Relaxed point defects in YScSe3 (Pnma)

Each is one defect in a periodic cell, named by the atoms that it adds and removes. Nearby atoms may have rearranged, and its site needn't be the most stable one. Unless it was free, the lattice is the bulk crystal's, which may come from another functional.

One Sc vacancy (Sc15Se48Y16), relaxed in r2SCAN:
79
Lattice="0 0 13.3231 -7.3209 9.9662 6.6615 0 -19.9324 -26.6461" pbc="T T T"
Se -1.355 -15.768 -21.157
Se -5.974 -10.495 -18.866
Se -2.364 -14.171 -17.784
Se -0.343 -17.449 -17.702
Y -4.573 -12.182 -16.942
Sc -0.017 -14.962 -16.678
Se -4.967 -9.346 -15.549
Se -1.334 -15.695 -14.482
Se -3.329 -12.475 -14.346
Y -6.569 -7.657 -13.763
Sc -3.669 -9.977 -13.375
Y -0.787 -12.41 -13.059
Se -4.042 -7.483 -12.37
Se -5.987 -10.674 -12.176
Se -2.306 -14.153 -11.184
Se -2.326 -10.658 -11.148
Se -0.289 -17.396 -10.966
Y -4.458 -12.429 -10.279
Sc -0.025 -14.976 -10.012
Sc 0 -9.966 -9.991
Y -2.88 -7.45 -9.748
Se -6.982 -2.502 -9.031
Se -4.971 -9.259 -8.902
Se -5.025 -5.74 -8.815
Se -1.35 -9.231 -7.841
Se -1.341 -5.731 -7.813
Se -3.293 -12.471 -7.667
Y -6.525 -7.533 -6.874
Sc -3.696 -9.967 -6.691
Sc -3.66 -4.982 -6.66
Y -0.787 -12.449 -6.328
Se -3.954 -7.458 -5.66
Se -5.98 -4.234 -5.508
Se -5.97 -0.734 -5.478
Se -2.304 -10.623 -4.508
Se -2.295 -4.224 -4.506
Se -0.339 -7.463 -4.289
Y -4.44 -2.515 -3.573
Sc 0 -9.966 -3.33
Y -2.896 -7.559 -2.99
Se -6.992 -2.498 -2.308
Se -4.991 -5.709 -2.183
Se -4.994 0.694 -2.172
Se -1.356 -5.749 -1.172
Se -1.292 -9.316 -1.111
Se -3.278 -2.482 -0.95
Y -6.533 2.446 -0.26
Sc -3.661 -4.982 0.001
Sc -3.65 0.012 0.055
Y -0.752 -2.308 0.442
Se -3.992 2.51 1.026
Se -6.028 -0.649 1.115
Se -5.965 -4.215 1.174
Se -2.33 -4.255 2.185
Se -2.353 -0.619 2.229
Se -0.328 -7.467 2.31
Y -4.425 -2.407 2.994
Sc -7.303 4.997 3.357
Y -2.747 2.217 3.623
Se -6.977 7.484 4.382
Se -5.016 0.658 4.51
Se -4.956 4.207 4.463
Se -1.345 0.529 5.545
Se -3.367 -2.507 5.663
Y -6.533 2.486 6.33
Sc -3.625 0.003 6.694
Sc -3.66 4.984 6.663
Y -0.796 -2.43 6.876
Se -4.028 2.506 7.67
Se -5.966 5.803 7.836
Se -2.349 -0.706 8.906
Sc 0 0 9.994
Sc -7.295 5.011 10.014
Y -2.862 2.464 10.281
Se -7.031 7.431 10.969
Se -5.014 4.188 11.186
Se -1.333 0.709 12.18
Sc -3.66 4.984 13.325
Se -5.987 5.73 14.484
